Relaxed structures: Fm-3m LaSe(100) on P-4m2 CdZnTe2(100) [zincblende (110)]

3 cells of LaSe(100) on 2 of CdZnTe2(100), with [011] along [010]; the film is strained by +3.0% and −1.1% in the plane and −0.1% along its normal. The learned potential PET-MAD placed the film on the substrate, for up to three pairs of terminations. DFT then relaxed up to 6 Å on each side of the interface, with the rest of the substrate held and the rest of the film rigid, and the same atoms of each slab alone.

The interface (10 Cd, 12 La, 12 Se, 20 Te and 10 Zn atoms), relaxed in r2SCAN+rVV10:
64
Lattice="4.4305 0 0 0 12.7613 0 0 0 46.08" pbc="T T F"
Te 4.429 1.645 6.829
Te 4.429 8.025 6.829
Zn 2.212 2.778 7.618
Zn 2.212 9.159 7.618
Cd 0.002 0.088 9.173
Cd 0.002 6.468 9.173
Te 2.215 4.718 9.343
Te 2.215 11.098 9.343
Te 0 1.727 11.498
Zn 2.215 3.19 11.498
Te 0 8.108 11.498
Zn 2.215 9.571 11.498
Cd 0 0 13.713
Te 2.215 4.653 13.713
Cd 0 6.381 13.713
Te 2.215 11.034 13.713
Te 0 1.727 15.928
Zn 2.215 3.19 15.928
Te 0 8.108 15.928
Zn 2.215 9.571 15.928
Cd 0 0 18.144
Te 2.215 4.653 18.144
Cd 0 6.381 18.144
Te 2.215 11.034 18.144
Te 0 1.727 20.359
Zn 2.215 3.19 20.359
Te 0 8.108 20.359
Zn 2.215 9.571 20.359
Te 2.216 4.695 22.537
Cd 0.001 6.426 22.62
Te 2.216 11.008 22.582
Cd 0.001 12.735 22.56
Zn 2.216 3.056 24.586
Te 0.001 1.644 24.791
Zn 2.216 9.625 24.837
Te 0.001 8.121 24.89
Te 2.217 4.47 26.902
Cd 0.002 6.173 26.873
Te 2.218 10.931 27.109
Cd 0.003 0.137 27.289
La 2.219 0.624 29.712
Se 0.004 7.068 29.795
La 2.219 9.225 29.882
Se 0.003 2.808 30.101
La 2.219 4.917 30.07
Se 0.003 11.263 30.219
Se 2.219 0.651 32.904
Se 2.219 4.907 33.041
Se 2.219 9.149 32.954
La 0.004 2.783 33.105
La 0.004 7.017 33.058
La 0.004 11.284 33.147
La 2.22 0.644 36.087
Se 0.003 2.771 36.053
La 2.22 4.898 36.087
Se 0.003 7.025 36.053
La 2.22 9.151 36.087
Se 0.003 11.279 36.053
La 0.003 2.774 38.944
La 0.003 7.028 38.944
La 0.003 11.281 38.944
Se 2.219 0.647 39.227
Se 2.219 4.901 39.227
Se 2.219 9.155 39.227

The strained slab of Fm-3m LaSe(100) alone (12 La and 12 Se atoms), relaxed in r2SCAN+rVV10:
24
Lattice="4.4305 0 0 0 12.7613 0 0 0 22.4" pbc="T T F"
Se 0.01 2.756 6.54
Se 0.011 7.009 6.539
Se 0.01 11.263 6.54
La 2.224 0.628 6.822
La 2.225 4.882 6.822
La 2.225 9.136 6.823
Se 2.224 0.626 9.715
La 0.009 2.752 9.679
Se 2.224 4.88 9.716
La 0.011 7.006 9.677
Se 2.224 9.133 9.716
La 0.01 11.26 9.678
La 2.225 0.623 12.721
Se 0.009 2.751 12.687
La 2.225 4.877 12.721
Se 0.009 7.005 12.687
La 2.225 9.131 12.721
Se 0.009 11.258 12.687
La 0.008 2.753 15.578
La 0.008 7.007 15.578
La 0.008 11.261 15.578
Se 2.224 0.627 15.861
Se 2.224 4.881 15.861
Se 2.224 9.134 15.861

The interface (10 Cd, 12 La, 12 Se, 20 Te and 10 Zn atoms), relaxed in r2SCAN+rVV10:
64
Lattice="4.4305 0 0 0 12.7613 0 0 0 46.08" pbc="T T F"
Te 2.211 4.465 6.823
Te 2.211 10.846 6.823
Cd 4.427 5.92 7.542
Cd 4.427 12.3 7.542
Zn 2.213 3.23 9.129
Zn 2.213 9.61 9.129
Te 4.428 1.747 9.188
Te 4.428 8.128 9.188
Cd 0 0 11.392
Te 2.215 4.653 11.392
Cd 0 6.381 11.392
Te 2.215 11.034 11.392
Te 0 1.727 13.607
Zn 2.215 3.19 13.607
Te 0 8.108 13.607
Zn 2.215 9.571 13.607
Cd 0 0 15.823
Te 2.215 4.653 15.823
Cd 0 6.381 15.823
Te 2.215 11.034 15.823
Te 0 1.727 18.038
Zn 2.215 3.19 18.038
Te 0 8.108 18.038
Zn 2.215 9.571 18.038
Cd 0 0 20.253
Te 2.215 4.653 20.253
Cd 0 6.381 20.253
Te 2.215 11.034 20.253
Zn 2.213 3.176 22.441
Te 4.428 1.704 22.506
Te 4.428 8.099 22.475
Zn 2.213 9.582 22.479
Te 2.212 4.744 24.606
Cd 4.428 12.539 24.564
Cd 4.427 6.515 24.783
Te 2.213 10.882 24.76
Zn 2.209 2.818 26.298
Te 4.425 1.565 26.88
Te 4.422 7.95 27.167
Zn 2.207 9.711 27.347
La 4.422 10.397 29.589
Se 2.207 4.095 29.91
La 4.422 6.222 29.932
La 4.422 1.972 30.112
Se 2.207 12.585 30.067
Se 2.207 8.3 30.234
Se 4.422 10.458 32.884
Se 4.422 6.197 32.984
Se 4.422 1.942 33.066
La 2.207 4.052 33.078
La 2.207 12.584 33.101
La 2.207 8.344 33.161
La 4.423 1.942 36.102
Se 2.206 4.069 36.067
La 4.423 6.196 36.102
Se 2.206 8.323 36.067
La 4.423 10.449 36.102
Se 2.206 12.577 36.067
La 2.206 4.072 38.959
La 2.206 8.325 38.959
La 2.206 12.579 38.959
Se 4.422 1.945 39.242
Se 4.422 6.199 39.242
Se 4.422 10.453 39.242
